Relaxed point defects in Y2Ir3Al9 (Cmcm)

Each is one defect in a periodic cell, named by the atoms that it adds and removes. Nearby atoms may have rearranged, and its site needn't be the most stable one. Unless it was free, the lattice is the bulk crystal's, which may come from another functional.

One Y vacancy (Al54Ir18Y11), relaxed in r2SCAN:
83
Lattice="0 0 -9.4369 6.4895 11.3546 0 25.958 22.7091 0" pbc="T T T"
Ir 6.496 11.35 -9.432
Ir 17.24 15.136 -9.436
Ir 15.205 18.921 -9.435
Ir 21.714 22.713 -9.431
Ir 30.205 30.275 -9.432
Al 6.483 8.816 -8.984
Al 25.955 27.76 -8.983
Al 12.965 12.649 -8.885
Al 4.307 4.981 -8.681
Al 8.732 12.645 -8.677
Al 15.147 16.418 -8.732
Al 17.297 20.203 -8.733
Al 21.626 20.213 -8.735
Al 23.816 23.985 -8.738
Al 5.13 7.082 -7.078
Al 7.817 7.109 -7.078
Y 8.554 10.057 -7.078
Al 11.507 11.07 -7.078
Y 15.149 13.878 -7.078
Al 12.94 15.972 -7.078
Y 17.37 17.665 -7.078
Al 19.447 19.944 -7.078
Y 23.867 21.441 -7.078
Al 20.784 22.304 -7.078
Al 26.008 23.716 -7.078
Al 24.658 26.077 -7.078
Al 27.437 26.096 -7.078
Y 28.035 29.054 -7.078
Al 4.307 4.981 -5.475
Al 8.732 12.645 -5.479
Al 15.147 16.418 -5.423
Al 17.297 20.203 -5.423
Al 21.626 20.213 -5.42
Al 23.816 23.985 -5.418
Al 12.965 12.649 -5.27
Al 6.483 8.816 -5.172
Al 25.955 27.76 -5.172
Ir 2.215 3.792 -4.688
Ir 6.496 11.35 -4.723
Ir 10.749 11.328 -4.691
Ir 17.24 15.136 -4.72
Ir 13.012 15.15 -4.691
Ir 15.205 18.921 -4.72
Ir 19.465 18.935 -4.719
Ir 21.714 22.713 -4.725
Ir 30.205 30.275 -4.724
Al 6.463 6.304 -4.286
Al 19.475 21.476 -4.288
Al 25.977 25.22 -4.291
Al 10.836 13.86 -4.229
Al 8.644 10.081 -4.026
Al 15.143 13.851 -4.026
Al 17.297 17.652 -4.023
Al 23.796 21.427 -4.02
Al 28.129 29.005 -4.026
Y 4.377 4.994 -2.359
Al 5.125 7.976 -2.359
Al 7.835 7.996 -2.359
Al 6.496 10.38 -2.359
Al 11.639 11.821 -2.359
Y 8.64 12.648 -2.359
Al 12.948 14.128 -2.359
Y 15.055 16.398 -2.359
Al 19.461 17.949 -2.359
Y 17.377 20.207 -2.359
Y 21.556 20.191 -2.359
Al 20.824 23.14 -2.359
Y 23.867 23.975 -2.359
Al 24.595 26.926 -2.359
Al 27.288 26.929 -2.359
Al 8.644 10.081 -0.692
Al 15.143 13.851 -0.692
Al 17.297 17.652 -0.696
Al 23.796 21.427 -0.699
Al 28.129 29.005 -0.693
Al 10.836 13.86 -0.489
Al 6.463 6.304 -0.432
Al 19.475 21.476 -0.431
Al 25.977 25.22 -0.427
Ir 2.215 3.792 -0.031
Ir 10.749 11.328 -0.027
Ir 13.012 15.15 -0.028
Ir 19.465 18.935 0

One Ir vacancy (Al54Ir17Y12), relaxed in r2SCAN:
83
Lattice="0 0 -9.4369 6.4895 11.3546 0 25.958 22.7091 0" pbc="T T T"
Ir 2.243 3.765 -9.434
Ir 12.97 15.137 -9.43
Ir 17.239 15.134 -9.432
Al 6.489 8.83 -8.97
Al 25.963 27.75 -8.996
Al 12.987 12.62 -8.948
Al 21.635 20.197 -8.75
Al 23.799 23.972 -8.761
Al 4.321 5.072 -8.747
Al 8.664 12.642 -8.703
Al 15.147 16.415 -8.748
Al 17.308 20.176 -8.711
Al 7.85 7.138 -7.08
Al 5.14 7.152 -7.079
Y 8.551 10.071 -7.061
Al 11.568 10.964 -7.116
Y 10.892 13.927 -7.056
Y 15.1 13.883 -7.06
Al 12.986 16.13 -7.073
Y 17.377 17.628 -7.064
Al 19.468 19.914 -7.087
Y 23.856 21.447 -7.08
Al 20.802 22.278 -7.08
Al 25.94 23.693 -7.071
Al 24.604 26.056 -7.078
Al 27.297 26.087 -7.068
Y 28.055 29.02 -7.086
Al 4.32 5.078 -5.416
Al 8.666 12.628 -5.424
Al 15.141 16.417 -5.399
Al 17.294 20.206 -5.416
Al 21.639 20.195 -5.427
Al 23.795 23.976 -5.398
Al 6.486 8.827 -5.188
Al 25.962 27.748 -5.171
Al 12.972 12.621 -5.122
Ir 2.238 3.78 -4.715
Ir 6.504 11.355 -4.718
Ir 10.755 11.355 -4.718
Ir 12.972 15.141 -4.709
Ir 17.236 15.135 -4.722
Ir 15.217 18.929 -4.721
Ir 19.462 18.922 -4.728
Ir 21.687 22.709 -4.718
Ir 30.215 30.283 -4.715
Al 6.494 6.316 -4.266
Al 19.461 21.443 -4.315
Al 25.955 25.236 -4.249
Al 8.666 10.081 -4.013
Al 10.804 13.858 -4.021
Al 15.149 13.868 -4.01
Al 17.299 17.631 -4.021
Al 23.795 21.442 -4.039
Al 28.12 29.001 -4.038
Y 4.398 5.081 -2.373
Al 5.136 8.008 -2.359
Al 7.829 7.977 -2.369
Al 6.472 10.371 -2.366
Y 8.551 12.638 -2.376
Al 12.979 14.149 -2.35
Y 15.076 16.398 -2.351
Al 19.475 17.934 -2.363
Y 17.381 20.136 -2.381
Y 21.59 20.181 -2.377
Al 20.802 23.14 -2.357
Y 23.856 23.971 -2.357
Al 24.608 26.912 -2.358
Al 27.318 26.926 -2.357
Al 11.568 11.745 -2.32
Al 8.664 10.068 -0.734
Al 10.819 13.887 -0.726
Al 15.146 13.866 -0.687
Al 17.3 17.637 -0.69
Al 23.799 21.446 -0.676
Al 28.126 29.004 -0.689
Al 19.476 21.444 -0.489
Al 25.957 25.234 -0.467
Al 6.494 6.313 -0.441
Ir 6.545 11.355 0
Ir 15.222 18.945 -0.003
Ir 19.46 18.927 -0.007
Ir 21.687 22.709 0
Ir 30.218 30.284 -0.005

One Al vacancy (Al53Ir18Y12), relaxed in r2SCAN:
83
Lattice="0 0 -9.4369 6.4895 11.3546 0 25.958 22.7091 0" pbc="T T T"
Ir 6.478 11.305 -9.429
Ir 17.242 15.134 -9.435
Al 6.498 8.801 -8.972
Al 12.981 12.625 -8.975
Al 25.956 27.757 -9.001
Al 4.346 5.062 -8.741
Al 15.151 16.411 -8.74
Al 17.292 20.195 -8.746
Al 21.637 20.199 -8.747
Al 23.793 23.982 -8.737
Al 5.142 7.138 -7.074
Al 7.85 7.152 -7.077
Y 8.58 10.153 -7.12
Al 11.626 10.927 -7.094
Y 10.825 13.85 -7.114
Y 15.076 13.876 -7.075
Al 12.978 16.111 -7.08
Y 17.371 17.665 -7.082
Al 19.467 19.905 -7.082
Y 23.873 21.45 -7.071
Al 20.823 22.282 -7.082
Al 25.984 23.715 -7.108
Al 24.594 26.076 -7.074
Al 27.309 26.056 -7.112
Y 28.061 29.006 -7.078
Al 4.33 5.054 -5.419
Al 15.143 16.419 -5.419
Al 17.29 20.203 -5.427
Al 21.636 20.197 -5.419
Al 23.804 23.992 -5.414
Al 8.627 12.647 -5.294
Al 6.498 8.83 -5.173
Al 12.973 12.625 -5.187
Al 25.957 27.748 -5.199
Ir 2.229 3.794 -4.721
Ir 10.733 11.366 -4.746
Ir 12.982 15.141 -4.722
Ir 17.227 15.145 -4.712
Ir 15.215 18.924 -4.72
Ir 19.465 18.926 -4.723
Ir 21.702 22.709 -4.725
Ir 25.952 22.717 -4.712
Ir 30.214 30.279 -4.721
Al 6.49 6.312 -4.265
Al 19.463 21.455 -4.287
Al 25.954 25.248 -4.228
Al 8.653 10.09 -4.027
Al 10.803 13.868 -4.026
Al 15.147 13.857 -4.022
Al 17.308 17.642 -4.026
Al 23.79 21.436 -4.024
Al 28.12 29.007 -4.029
Y 4.393 5.047 -2.366
Al 5.138 7.994 -2.365
Al 7.846 7.99 -2.365
Al 6.496 10.364 -2.364
Al 11.625 11.782 -2.383
Al 12.976 14.156 -2.362
Y 15.08 16.398 -2.362
Al 19.47 17.937 -2.362
Y 17.371 20.179 -2.375
Y 21.561 20.192 -2.368
Al 20.824 23.141 -2.364
Al 27.308 26.909 -2.354
Y 23.88 23.982 -2.339
Al 24.609 26.919 -2.344
Y 8.595 12.608 -2.205
Al 8.655 10.05 -0.684
Al 10.822 13.869 -0.677
Al 15.15 13.861 -0.691
Al 17.302 17.646 -0.694
Al 23.801 21.429 -0.689
Al 28.125 29.004 -0.696
Al 6.496 6.303 -0.467
Al 19.456 21.459 -0.448
Al 26.023 25.195 -0.27
Ir 2.251 3.832 -0.007
Ir 10.77 11.344 -0.027
Ir 12.993 15.139 -0.002
Ir 15.213 18.909 -0.003
Ir 19.467 18.931 -0.006
Ir 21.704 22.705 -0.003
Ir 30.216 30.275 -0.004
